Relaxed structures from a DFT study of Na on Ga's site in GaN (P63mc)

They can include metastable forms and reference structures, such as a clean host or a free molecule. Learned potentials proposed many of the starting structures, and made any amorphous part.

A periodic cell (Ga149N150Na, net moment 2 μB), relaxed in HSE06:
300
Lattice="15.9242 0 0 -7.9621 13.7908 0 0 0 15.534" pbc="T T T"
Ga 6.385 1.846 0.003
Ga 9.538 1.846 0.003
Ga 3.255 1.875 0.027
Ga 12.668 1.875 0.027
Ga 4.777 4.606 -0.001
Ga 7.962 4.601 -0.001
Ga 11.146 4.606 -0.001
Ga -3.191 7.364 0.002
Ga 3.19 7.364 0.002
Ga 6.371 7.353 0
Ga 9.552 7.353 0
Ga -4.771 10.096 0.005
Ga 4.77 10.096 0.005
Ga 7.962 10.097 0.003
Ga -6.355 12.792 0.037
Ga 6.354 12.792 0.037
Ga -3.176 12.869 0.002
Ga -0.001 12.87 -0.001
Ga 3.175 12.869 0.002
N -0.001 7.355 1.948
N 3.189 1.838 1.96
N 6.371 1.839 1.953
N 9.552 1.839 1.953
N 12.734 1.838 1.96
N -1.594 4.599 1.952
N 1.593 4.599 1.952
N 4.777 4.597 1.952
N 7.962 4.597 1.952
N 11.146 4.597 1.952
N -3.188 7.357 1.954
N 3.187 7.357 1.954
N 6.37 7.355 1.952
N 9.553 7.355 1.952
N -4.777 10.11 1.955
N -1.593 10.113 1.951
N 1.592 10.113 1.951
N 4.776 10.11 1.955
N 7.962 10.112 1.954
N -6.367 12.86 1.966
N -3.185 12.871 1.953
N -0.001 12.872 1.951
N 3.184 12.871 1.953
N 6.366 12.86 1.966
N -0.001 1.818 2.127
Ga 1.579 0.924 2.613
Ga 4.779 0.918 2.596
Ga 7.962 0.919 2.591
Ga 11.144 0.918 2.596
Ga 14.344 0.924 2.613
Ga -0.001 3.653 2.584
Ga 3.176 3.682 2.591
Ga 6.368 3.679 2.588
Ga 9.555 3.679 2.588
Ga 12.747 3.682 2.591
Ga -1.591 6.431 2.584
Ga 1.59 6.431 2.584
Ga 4.776 6.435 2.588
Ga 7.962 6.435 2.589
Ga 11.147 6.435 2.588
Ga -3.183 9.191 2.591
Ga -0.001 9.19 2.585
Ga 3.181 9.191 2.591
Ga 6.368 9.191 2.591
Ga 9.555 9.191 2.591
Ga -4.771 11.947 2.6
Ga -1.591 11.95 2.589
Ga 1.59 11.95 2.589
Ga 4.77 11.947 2.6
Ga 7.962 11.948 2.607
N 4.782 0.918 4.545
N 7.962 0.918 4.542
N 11.141 0.918 4.545
N 3.185 3.676 4.545
N 6.37 3.677 4.54
N 9.553 3.677 4.54
N 12.738 3.676 4.545
N -1.595 6.438 4.54
N 1.593 6.438 4.54
N 4.778 6.436 4.54
N 7.962 6.435 4.541
N 11.145 6.436 4.54
N -3.184 9.193 4.542
N -0.001 9.194 4.539
N 3.183 9.193 4.542
N 6.369 9.192 4.542
N 9.554 9.192 4.542
N -4.774 11.946 4.548
N 4.773 11.946 4.548
N -1.592 11.951 4.541
N 1.591 11.951 4.541
N 1.613 0.905 4.575
N 14.31 0.905 4.575
N -0.001 3.692 4.56
N 7.962 11.95 4.554
Ga -0.001 1.838 5.15
Ga 3.189 1.838 5.186
Ga 6.371 1.84 5.177
Ga 9.552 1.84 5.177
Ga 12.734 1.838 5.186
Ga -1.59 4.599 5.178
Ga 1.589 4.599 5.178
Ga 4.777 4.597 5.175
Ga 7.962 4.597 5.176
Ga 11.147 4.597 5.175
Ga -3.184 7.353 5.175
Ga -0.001 7.354 5.172
Ga 3.183 7.353 5.175
Ga 6.369 7.353 5.177
Ga 9.554 7.353 5.177
Ga -4.776 10.108 5.179
Ga -1.592 10.111 5.176
Ga 1.59 10.111 5.176
Ga 4.775 10.108 5.179
Ga 7.962 10.109 5.18
Ga -6.365 12.867 5.191
Ga -3.183 12.87 5.179
Ga -0.001 12.87 5.177
Ga 3.181 12.87 5.179
Ga 6.364 12.867 5.191
N -0.001 1.837 7.124
N 3.189 1.839 7.139
N 6.371 1.839 7.13
N 9.552 1.839 7.129
N 12.734 1.839 7.139
N -1.596 4.599 7.133
N 1.595 4.599 7.133
N 4.78 4.598 7.127
N 7.962 4.597 7.129
N 11.143 4.598 7.127
N -3.187 7.355 7.128
N -0.001 7.356 7.125
N 3.186 7.355 7.128
N 6.37 7.354 7.13
N 9.553 7.354 7.13
N -4.777 10.11 7.131
N -1.592 10.113 7.129
N 1.591 10.113 7.129
N 4.776 10.11 7.131
N 7.962 10.107 7.131
N -6.368 12.865 7.143
N -3.183 12.869 7.13
N -0.001 12.871 7.13
N 3.182 12.869 7.13
N 6.367 12.865 7.142
Ga 1.589 0.921 7.759
Ga 4.781 0.918 7.763
Ga 7.962 0.919 7.765
Ga 11.142 0.918 7.763
Ga 14.334 0.921 7.759
Ga -0.001 3.675 7.756
Ga 3.187 3.681 7.759
Ga 6.37 3.678 7.764
Ga 9.553 3.678 7.764
Ga 12.736 3.681 7.759
Ga -1.592 6.438 7.761
Ga 1.591 6.438 7.761
Ga 4.776 6.435 7.764
Ga 7.962 6.435 7.765
Ga 11.147 6.435 7.764
Ga -3.184 9.191 7.764
Ga -0.001 9.192 7.764
Ga 3.183 9.191 7.764
Ga 6.368 9.191 7.766
Ga 9.555 9.191 7.766
Ga -4.773 11.948 7.765
Ga -1.591 11.95 7.765
Ga 1.59 11.95 7.765
Ga 4.772 11.948 7.765
Ga 7.962 11.945 7.763
N 1.592 0.92 9.722
N 4.783 0.916 9.715
N 7.962 0.918 9.718
N 11.14 0.916 9.715
N 14.331 0.92 9.722
N -0.001 3.678 9.715
N 3.19 3.682 9.708
N 6.37 3.678 9.717
N 9.553 3.678 9.717
N 12.733 3.682 9.708
N -1.593 6.441 9.711
N 1.592 6.441 9.711
N 4.777 6.436 9.717
N 7.962 6.436 9.718
N 11.146 6.436 9.717
N -3.184 9.193 9.717
N -0.001 9.194 9.718
N 3.183 9.193 9.717
N 6.369 9.192 9.719
N 9.554 9.192 9.719
N -4.772 11.948 9.716
N 4.771 11.948 9.716
N 7.962 11.944 9.713
N -1.592 11.951 9.719
N 1.59 11.951 9.719
Ga -0.001 1.845 10.349
Ga 3.195 1.846 10.331
Ga 12.728 1.846 10.331
Ga -1.598 4.602 10.34
Ga 1.597 4.602 10.34
Ga -6.369 12.861 10.332
Ga 6.367 12.861 10.332
Ga 6.372 1.84 10.351
Ga 9.551 1.84 10.351
Ga 4.778 4.599 10.353
Ga 7.962 4.597 10.353
Ga 11.145 4.599 10.353
Ga -3.184 7.354 10.352
Ga -0.001 7.354 10.354
Ga 3.183 7.354 10.352
Ga 6.369 7.353 10.353
Ga 9.554 7.353 10.353
Ga -4.776 10.109 10.352
Ga -1.592 10.111 10.353
Ga 1.591 10.111 10.353
Ga 4.775 10.109 10.352
Ga 7.962 10.108 10.354
Ga -3.182 12.87 10.352
Ga -0.001 12.871 10.353
Ga 3.181 12.87 10.352
N -0.001 1.842 12.333
N 3.201 1.848 12.283
N 6.373 1.841 12.305
N 9.55 1.841 12.305
N 12.722 1.848 12.283
N -1.609 4.605 12.28
N 1.608 4.605 12.28
N 4.781 4.599 12.306
N 7.962 4.598 12.307
N 11.142 4.599 12.306
N -3.188 7.357 12.303
N -0.001 7.353 12.306
N 3.187 7.357 12.303
N 6.37 7.355 12.307
N 9.553 7.355 12.307
N -4.778 10.11 12.305
N -1.593 10.113 12.307
N 1.592 10.113 12.307
N 4.776 10.11 12.305
N 7.962 10.111 12.309
N -6.369 12.854 12.286
N -3.185 12.872 12.308
N -0.001 12.872 12.307
N 3.184 12.872 12.308
N 6.368 12.854 12.286
Ga 1.616 0.911 12.856
Ga 4.784 0.922 12.936
Ga 7.961 0.92 12.94
Ga 11.139 0.922 12.936
Ga 14.307 0.911 12.856
Ga -0.001 3.728 12.947
Ga 3.183 3.685 12.936
Ga 6.37 3.68 12.943
Ga 9.553 3.68 12.943
Ga 12.74 3.685 12.936
Ga -1.596 6.436 12.946
Ga 1.595 6.436 12.946
Ga 4.776 6.438 12.941
Ga 7.962 6.436 12.942
Ga 11.147 6.438 12.941
Ga -3.184 9.192 12.941
Ga -0.001 9.191 12.943
Ga 3.182 9.192 12.941
Ga 6.368 9.191 12.942
Ga 9.555 9.191 12.942
Ga -4.773 11.945 12.935
Ga 4.772 11.945 12.935
Ga 7.962 11.948 12.933
Ga -1.591 11.95 12.942
Ga 1.59 11.95 12.942
N 1.871 0.754 14.786
N 14.051 0.754 14.786
N -0.001 3.879 14.817
N 4.804 0.916 14.892
N 7.961 0.917 14.894
N 11.118 0.916 14.892
N 3.186 3.684 14.893
N 6.37 3.681 14.897
N 9.553 3.681 14.897
N 12.737 3.684 14.893
N 4.78 6.441 14.895
N 7.962 6.437 14.895
N 11.143 6.441 14.895
N -1.614 6.471 14.894
N 1.612 6.471 14.894
N -3.185 9.2 14.894
N -0.001 9.199 14.895
N 3.184 9.2 14.894
N 6.369 9.193 14.897
N 9.554 9.193 14.897
N -4.76 11.932 14.892
N 4.759 11.932 14.892
N 7.961 11.949 14.896
N -1.59 11.951 14.896
N 1.589 11.951 14.896
Na -0.001 1.796 15.46
Ga -1.577 4.617 15.526
Ga 1.576 4.617 15.526
Ga -0.001 7.354 15.525
Ga -1.591 10.112 15.532
Ga 1.59 10.112 15.532

A periodic cell (Ga149N150Na, charge -1, net moment 1 μB), relaxed in HSE06:
300
Lattice="15.9242 0 0 -7.9621 13.7908 0 0 0 15.534" pbc="T T T"
Ga 6.378 1.841 0.001
Ga 9.54 1.845 0.003
Ga 12.673 1.878 0.028
Ga 7.959 4.599 0
Ga 11.146 4.607 0
Ga -3.192 7.368 0.003
Ga 3.191 7.362 0.001
Ga 6.37 7.351 0
Ga 9.551 7.353 0
Ga -4.77 10.101 0.003
Ga 4.775 10.098 0.003
Ga 7.97 10.107 0
Ga 6.371 12.794 0.028
Ga 3.181 12.869 0.002
N -0.001 7.357 1.95
N -3.184 12.87 1.95
N 3.188 1.836 1.952
N 6.374 1.84 1.956
N 9.552 1.839 1.955
N 12.731 1.84 1.963
N -1.599 4.606 1.955
N 1.591 4.601 1.952
N 4.777 4.597 1.952
N 7.961 4.597 1.954
N 11.145 4.598 1.954
N -3.19 7.359 1.958
N 3.188 7.358 1.956
N 6.37 7.354 1.954
N 9.552 7.354 1.954
N -4.777 10.107 1.958
N -1.592 10.113 1.953
N 1.593 10.114 1.953
N 4.777 10.111 1.955
N 7.962 10.111 1.954
N -6.365 12.862 1.955
N 0.001 12.872 1.953
N 3.185 12.871 1.955
N 6.367 12.863 1.963
N -0.014 1.831 2.167
Ga 1.575 0.926 2.591
Ga 4.77 0.922 2.582
Ga 7.959 0.919 2.59
Ga 11.144 0.919 2.596
Ga 14.342 0.925 2.618
Ga -0.003 3.66 2.59
Ga 3.174 3.671 2.578
Ga 6.365 3.677 2.586
Ga 9.554 3.679 2.589
Ga 12.748 3.684 2.593
Ga -1.592 6.434 2.586
Ga 1.591 6.429 2.582
Ga 4.775 6.432 2.586
Ga 7.961 6.435 2.589
Ga 11.147 6.437 2.589
Ga -3.185 9.194 2.591
Ga -0.001 9.191 2.584
Ga 3.183 9.191 2.59
Ga 6.371 9.193 2.589
Ga 9.555 9.193 2.589
Ga 4.776 11.949 2.596
Ga -4.779 11.953 2.586
Ga -1.595 11.953 2.584
Ga 1.591 11.951 2.588
Ga 7.972 11.956 2.593
N 4.782 0.918 4.54
N 7.962 0.918 4.543
N 11.139 0.918 4.547
N 3.184 3.677 4.54
N 6.37 3.678 4.541
N 9.552 3.678 4.542
N 12.737 3.677 4.548
N -1.596 6.442 4.543
N 1.594 6.441 4.54
N 4.778 6.436 4.541
N 7.961 6.435 4.543
N 11.145 6.436 4.543
N -3.184 9.194 4.544
N 0 9.195 4.54
N 3.183 9.194 4.543
N 6.369 9.192 4.542
N 9.554 9.192 4.543
N -4.774 11.946 4.543
N 4.772 11.946 4.547
N 7.961 11.95 4.548
N -1.591 11.951 4.54
N 1.591 11.951 4.542
N 1.613 0.905 4.569
N 14.303 0.903 4.581
N -0.002 3.702 4.569
Ga 0 1.839 5.135
Ga 3.187 1.837 5.177
Ga 6.368 1.838 5.174
Ga 9.55 1.839 5.178
Ga 12.732 1.838 5.19
Ga -1.591 4.602 5.182
Ga 1.591 4.6 5.177
Ga 4.773 4.595 5.172
Ga 7.96 4.596 5.177
Ga 11.146 4.597 5.176
Ga -3.185 7.356 5.176
Ga 0 7.355 5.173
Ga 3.183 7.354 5.174
Ga 6.368 7.353 5.177
Ga 9.553 7.354 5.178
Ga -4.777 10.112 5.176
Ga -1.592 10.113 5.176
Ga 1.591 10.112 5.177
Ga 4.775 10.109 5.178
Ga 7.962 10.112 5.176
Ga -6.365 12.87 5.182
Ga -3.185 12.872 5.172
Ga -0.002 12.87 5.177
Ga 3.182 12.87 5.179
Ga 6.366 12.866 5.19
N -0.002 1.838 7.115
N 3.189 1.84 7.133
N 6.371 1.839 7.128
N 9.551 1.839 7.131
N 12.732 1.84 7.142
N -1.598 4.601 7.136
N 1.596 4.601 7.133
N 4.78 4.598 7.125
N 7.961 4.597 7.13
N 11.141 4.599 7.129
N -3.188 7.356 7.13
N -0.001 7.357 7.127
N 3.186 7.356 7.128
N 6.369 7.354 7.13
N 9.553 7.354 7.131
N -4.778 10.11 7.13
N -1.592 10.113 7.13
N 1.591 10.113 7.131
N 4.776 10.11 7.131
N 7.961 10.107 7.129
N -6.369 12.865 7.136
N -3.183 12.87 7.127
N -0.001 12.871 7.131
N 3.182 12.87 7.131
N 6.367 12.864 7.142
Ga 1.588 0.922 7.754
Ga 4.777 0.918 7.763
Ga 7.959 0.919 7.766
Ga 11.142 0.918 7.766
Ga 14.337 0.922 7.758
Ga 0 3.673 7.754
Ga 3.186 3.679 7.76
Ga 6.367 3.677 7.765
Ga 9.552 3.678 7.766
Ga 12.736 3.682 7.763
Ga -1.593 6.438 7.764
Ga 1.591 6.436 7.763
Ga 4.776 6.434 7.765
Ga 7.961 6.435 7.766
Ga 11.146 6.436 7.766
Ga -3.185 9.194 7.766
Ga -0.001 9.192 7.766
Ga 3.183 9.191 7.766
Ga 6.369 9.192 7.766
Ga 9.554 9.193 7.766
Ga 4.774 11.949 7.766
Ga 7.964 11.947 7.763
Ga -4.775 11.951 7.764
Ga -1.594 11.952 7.766
Ga 1.59 11.951 7.767
N 1.592 0.919 9.71
N 4.781 0.916 9.712
N 7.961 0.918 9.718
N 11.14 0.916 9.717
N 14.332 0.92 9.718
N 0 3.677 9.71
N 3.189 3.68 9.706
N 6.369 3.677 9.717
N 9.552 3.678 9.719
N 12.732 3.682 9.71
N -1.593 6.441 9.713
N 1.591 6.441 9.712
N 4.777 6.436 9.717
N 7.961 6.435 9.719
N 11.145 6.436 9.718
N -3.185 9.194 9.717
N -0.001 9.194 9.719
N 3.183 9.193 9.718
N 6.369 9.192 9.719
N 9.554 9.192 9.718
N -4.773 11.949 9.713
N 4.771 11.947 9.717
N 7.962 11.944 9.71
N -1.593 11.951 9.719
N 1.59 11.951 9.72
Ga 3.188 1.841 10.343
Ga 12.733 1.844 10.334
Ga -1.595 4.599 10.343
Ga 1.596 4.598 10.343
Ga -6.369 12.868 10.343
Ga 6.371 12.863 10.334
Ga 0.007 1.843 10.36
Ga 6.367 1.838 10.356
Ga 9.551 1.839 10.355
Ga 4.775 4.596 10.356
Ga 7.959 4.596 10.356
Ga 11.145 4.598 10.356
Ga -3.184 7.355 10.355
Ga 0 7.353 10.358
Ga 3.183 7.353 10.356
Ga 6.368 7.353 10.356
Ga 9.554 7.355 10.356
Ga -4.777 10.114 10.356
Ga -1.593 10.113 10.356
Ga 1.591 10.111 10.356
Ga 4.776 10.11 10.355
Ga 7.963 10.111 10.356
Ga -3.187 12.872 10.358
Ga -0.002 12.871 10.356
Ga 3.183 12.87 10.355
N 0.004 1.841 12.321
N 3.199 1.848 12.279
N 6.372 1.84 12.305
N 9.551 1.84 12.307
N 12.724 1.847 12.284
N -1.61 4.606 12.279
N 1.607 4.605 12.279
N 4.78 4.599 12.306
N 7.961 4.597 12.308
N 11.142 4.599 12.308
N -3.188 7.358 12.304
N 0 7.354 12.308
N 3.187 7.357 12.305
N 6.369 7.354 12.308
N 9.553 7.354 12.307
N -4.777 10.109 12.304
N -1.592 10.113 12.308
N 1.592 10.113 12.309
N 4.777 10.11 12.307
N 7.961 10.108 12.308
N -6.37 12.851 12.279
N -3.186 12.872 12.308
N 0 12.871 12.309
N 3.185 12.871 12.309
N 6.369 12.854 12.284
Ga 7.959 0.92 12.944
Ga 11.144 0.922 12.938
Ga 14.325 0.915 12.857
Ga 3.179 3.674 12.942
Ga 6.367 3.677 12.945
Ga 9.553 3.679 12.945
Ga 12.744 3.684 12.938
Ga -1.595 6.433 12.95
Ga 4.775 6.434 12.945
Ga 7.961 6.435 12.944
Ga 11.148 6.438 12.944
Ga -3.186 9.193 12.945
Ga -0.001 9.19 12.946
Ga 3.184 9.191 12.944
Ga 6.37 9.192 12.945
Ga 9.557 9.193 12.944
Ga 4.778 11.948 12.938
Ga -4.781 11.951 12.95
Ga -1.596 11.953 12.946
Ga 1.591 11.951 12.945
Ga 7.97 11.953 12.938
Ga 1.624 0.902 12.954
Ga 4.772 0.924 12.951
Ga 0.001 3.713 12.954
Ga 1.594 6.429 12.951
N 1.782 0.796 14.815
N 14.045 0.754 14.783
N -0.012 3.903 14.815
N 4.821 0.92 14.897
N 7.969 0.918 14.896
N 11.123 0.917 14.894
N 3.186 3.678 14.893
N 6.373 3.681 14.898
N 9.553 3.681 14.899
N 12.735 3.688 14.895
N 4.782 6.437 14.898
N 7.962 6.435 14.897
N 11.141 6.441 14.897
N -1.619 6.48 14.897
N 1.615 6.473 14.897
N -3.183 9.195 14.896
N 0.002 9.2 14.897
N 3.187 9.2 14.896
N 6.372 9.191 14.899
N 9.556 9.187 14.897
N -4.752 11.907 14.897
N 4.763 11.932 14.894
N 7.969 11.943 14.895
N -1.586 11.95 14.897
N 1.593 11.952 14.898
Na -0.021 1.827 15.495
Ga 3.182 1.819 15.519
Ga -1.576 4.627 15.526
Ga 1.574 4.605 15.519
Ga 4.767 4.591 15.53
Ga 0.001 7.352 15.524
Ga -1.593 10.113 15.531
Ga 1.592 10.112 15.532
Ga -6.335 12.871 15.526
Ga -3.187 12.874 15.524
Ga -0.002 12.871 15.532

A periodic cell (Ga149N150Na, charge -2), relaxed in HSE06:
300
Lattice="15.9242 0 0 -7.9621 13.7908 0 0 0 15.534" pbc="T T T"
Ga 6.381 1.841 0.003
Ga 9.542 1.841 0.003
Ga 7.962 4.599 0
Ga -3.193 7.364 0.003
Ga 3.192 7.364 0.003
Ga 6.371 7.354 0
Ga 9.552 7.354 0
Ga -4.774 10.102 0.003
Ga 4.773 10.102 0.003
N 3.194 1.838 1.954
N 6.375 1.841 1.959
N 9.548 1.841 1.959
N 12.729 1.838 1.954
N -1.597 4.605 1.954
N 1.596 4.605 1.954
N 4.779 4.598 1.955
N 7.962 4.599 1.956
N 11.144 4.598 1.955
N -3.19 7.359 1.959
N -0.001 7.357 1.952
N 3.189 7.359 1.959
N 6.371 7.354 1.956
N 9.552 7.354 1.956
N -4.777 10.107 1.959
N -1.593 10.113 1.954
N 1.592 10.113 1.954
N 4.776 10.107 1.959
N 7.962 10.11 1.955
N -6.365 12.863 1.954
N -3.184 12.87 1.952
N -0.001 12.872 1.954
N 3.183 12.87 1.952
N 6.364 12.863 1.954
N -0.001 1.839 2.199
Ga 1.58 0.926 2.592
Ga 4.772 0.922 2.583
Ga 7.962 0.919 2.591
Ga 11.151 0.922 2.583
Ga 14.343 0.926 2.592
Ga -0.001 3.664 2.592
Ga 3.175 3.672 2.579
Ga 6.367 3.678 2.587
Ga 9.556 3.678 2.587
Ga 12.749 3.672 2.579
Ga -1.593 6.43 2.583
Ga 1.592 6.43 2.583
Ga 4.776 6.433 2.587
Ga 7.962 6.435 2.589
Ga 11.147 6.433 2.587
Ga -3.186 9.193 2.591
Ga -0.001 9.191 2.584
Ga 3.185 9.193 2.591
Ga 6.371 9.195 2.587
Ga 9.553 9.195 2.587
Ga -4.782 11.954 2.583
Ga -1.595 11.953 2.584
Ga 1.594 11.953 2.584
Ga 4.781 11.954 2.583
Ga 7.962 11.963 2.579
N 4.785 0.918 4.542
N 7.962 0.918 4.545
N 11.138 0.918 4.542
N 3.186 3.678 4.543
N 6.371 3.678 4.543
N 9.552 3.678 4.543
N 12.737 3.678 4.543
N -1.596 6.443 4.542
N 1.595 6.443 4.542
N 4.779 6.437 4.543
N 7.962 6.435 4.544
N 11.145 6.437 4.543
N -3.184 9.194 4.545
N -0.001 9.196 4.541
N 3.183 9.194 4.545
N 6.369 9.191 4.543
N 9.554 9.191 4.543
N -4.773 11.945 4.542
N 4.771 11.945 4.542
N 7.962 11.95 4.543
N -1.591 11.951 4.541
N 1.59 11.951 4.541
N 1.62 0.903 4.573
N 14.303 0.903 4.573
N -0.001 3.71 4.573
Ga -0.001 1.839 5.119
Ga 3.188 1.836 5.18
Ga 6.37 1.838 5.176
Ga 9.553 1.838 5.176
Ga 12.735 1.836 5.18
Ga -1.593 4.601 5.18
Ga 1.592 4.601 5.18
Ga 4.774 4.595 5.173
Ga 7.962 4.596 5.178
Ga 11.149 4.595 5.173
Ga -3.185 7.356 5.176
Ga -0.001 7.354 5.173
Ga 3.184 7.356 5.176
Ga 6.369 7.355 5.178
Ga 9.554 7.355 5.178
Ga -4.777 10.113 5.176
Ga -1.592 10.114 5.176
Ga 1.591 10.113 5.176
Ga 4.776 10.113 5.176
Ga 7.962 10.116 5.173
Ga -6.366 12.869 5.18
Ga -3.186 12.871 5.173
Ga -0.001 12.87 5.176
Ga 3.185 12.871 5.173
Ga 6.365 12.869 5.18
N -0.001 1.838 7.106
N 3.191 1.841 7.135
N 6.372 1.839 7.13
N 9.552 1.839 7.13
N 12.732 1.841 7.135
N -1.598 4.602 7.135
N 1.597 4.602 7.135
N 4.781 4.599 7.127
N 7.962 4.597 7.132
N 11.142 4.599 7.127
N -3.187 7.357 7.13
N -0.001 7.358 7.128
N 3.186 7.357 7.13
N 6.37 7.354 7.132
N 9.553 7.354 7.132
N -4.777 10.11 7.13
N -1.592 10.113 7.131
N 1.591 10.113 7.131
N 4.776 10.11 7.13
N 7.962 10.108 7.127
N -6.368 12.864 7.135
N -3.183 12.87 7.128
N -0.001 12.87 7.131
N 3.182 12.87 7.128
N 6.367 12.864 7.135
Ga 1.585 0.923 7.753
Ga 4.777 0.918 7.765
Ga 7.962 0.92 7.767
Ga 11.146 0.918 7.766
Ga 14.338 0.923 7.753
Ga -0.001 3.67 7.753
Ga 3.187 3.679 7.763
Ga 6.369 3.677 7.767
Ga 9.555 3.677 7.767
Ga 12.736 3.679 7.763
Ga -1.593 6.437 7.765
Ga 1.592 6.437 7.766
Ga 4.777 6.435 7.767
Ga 7.962 6.435 7.768
Ga 11.147 6.435 7.767
Ga -3.186 9.193 7.767
Ga -0.001 9.193 7.768
Ga 3.185 9.193 7.767
Ga 6.369 9.194 7.767
Ga 9.554 9.194 7.767
Ga 7.962 11.949 7.763
Ga -4.777 11.951 7.766
Ga -1.594 11.952 7.768
Ga 1.593 11.952 7.768
Ga 4.776 11.951 7.766
N 1.591 0.92 9.707
N 4.782 0.916 9.713
N 7.962 0.919 9.719
N 11.141 0.916 9.713
N 14.332 0.92 9.707
N -0.001 3.676 9.707
N 3.19 3.681 9.707
N 6.37 3.678 9.718
N 9.553 3.678 9.718
N 12.733 3.681 9.707
N -1.593 6.442 9.713
N 1.592 6.442 9.713
N 4.777 6.436 9.718
N 7.962 6.435 9.72
N 11.146 6.436 9.718
N -3.185 9.194 9.719
N -0.001 9.194 9.721
N 3.184 9.194 9.719
N 6.369 9.193 9.718
N 9.554 9.193 9.718
N -4.772 11.949 9.713
N 4.771 11.949 9.713
N 7.962 11.945 9.707
N -1.592 11.951 9.721
N 1.591 11.951 9.721
Ga 3.184 1.84 10.346
Ga 12.739 1.84 10.346
Ga -1.594 4.596 10.346
Ga 1.593 4.596 10.346
Ga -6.372 12.871 10.346
Ga 6.371 12.871 10.346
Ga -0.001 1.839 10.372
Ga 6.368 1.838 10.358
Ga 9.555 1.838 10.358
Ga 4.775 4.595 10.359
Ga 7.962 4.595 10.358
Ga 11.148 4.595 10.359
Ga -3.184 7.354 10.358
Ga -0.001 7.352 10.361
Ga 3.183 7.354 10.358
Ga 6.368 7.355 10.358
Ga 9.555 7.355 10.358
Ga -4.778 10.115 10.358
Ga -1.593 10.113 10.359
Ga 1.592 10.113 10.359
Ga 4.777 10.115 10.358
Ga 7.962 10.115 10.359
Ga -3.188 12.872 10.361
Ga -0.001 12.871 10.359
Ga 3.187 12.872 10.361
N -0.001 1.838 12.314
N 3.2 1.848 12.279
N 6.372 1.84 12.306
N 9.551 1.84 12.306
N 12.723 1.848 12.279
N -1.609 4.605 12.279
N 1.608 4.605 12.279
N 4.782 4.6 12.308
N 7.962 4.597 12.309
N 11.141 4.6 12.308
N -3.188 7.357 12.306
N -0.001 7.354 12.31
N 3.187 7.357 12.306
N 6.37 7.354 12.309
N 9.553 7.354 12.309
N -4.777 10.11 12.306
N -1.593 10.113 12.31
N 1.592 10.113 12.31
N 4.776 10.11 12.306
N 7.962 10.107 12.308
N -6.371 12.853 12.279
N -3.186 12.872 12.31
N -0.001 12.871 12.31
N 3.185 12.872 12.31
N 6.37 12.853 12.279
Ga 7.962 0.921 12.948
Ga 3.178 3.673 12.943
Ga 6.368 3.676 12.947
Ga 9.555 3.676 12.947
Ga 12.745 3.673 12.943
Ga 4.775 6.435 12.947
Ga 7.962 6.435 12.945
Ga 11.148 6.435 12.947
Ga -3.187 9.193 12.948
Ga -0.001 9.19 12.949
Ga 3.186 9.192 12.948
Ga 6.369 9.195 12.947
Ga 9.554 9.195 12.947
Ga -1.596 11.954 12.949
Ga 1.595 11.954 12.949
Ga 7.962 11.959 12.943
Ga 1.609 0.909 12.958
Ga 4.769 0.925 12.954
Ga 11.154 0.925 12.954
Ga 14.314 0.909 12.958
Ga -0.001 3.697 12.958
Ga -1.594 6.426 12.954
Ga 1.593 6.426 12.954
Ga -4.787 11.955 12.954
Ga 4.786 11.955 12.954
N 1.805 0.796 14.812
N 14.118 0.796 14.812
N -0.001 3.924 14.812
N 4.828 0.921 14.899
N 7.962 0.919 14.898
N 11.095 0.921 14.899
N 3.191 3.681 14.894
N 6.374 3.682 14.9
N 9.549 3.682 14.9
N 12.732 3.681 14.894
N 4.784 6.437 14.9
N 7.962 6.435 14.898
N 11.14 6.437 14.9
N -1.62 6.478 14.899
N 1.619 6.478 14.899
N -3.185 9.194 14.898
N -0.001 9.198 14.9
N 3.184 9.194 14.898
N 6.371 9.187 14.9
N 9.552 9.187 14.9
N -4.754 11.907 14.899
N -1.589 11.949 14.9
N 1.588 11.949 14.9
N 4.753 11.907 14.899
N 7.962 11.944 14.894
Na -0.001 1.838 15.511
Ga 3.189 1.818 15.519
Ga 12.734 1.819 15.519
Ga -1.578 4.611 15.519
Ga 1.577 4.61 15.519
Ga 4.77 4.593 15.531
Ga 11.154 4.593 15.531
Ga -0.001 7.347 15.523
Ga -1.594 10.112 15.531
Ga 1.593 10.112 15.531
Ga 7.962 10.121 15.531
Ga -6.351 12.877 15.519
Ga -3.192 12.875 15.523
Ga -0.001 12.872 15.531
Ga 3.191 12.875 15.523
Ga 6.35 12.877 15.519
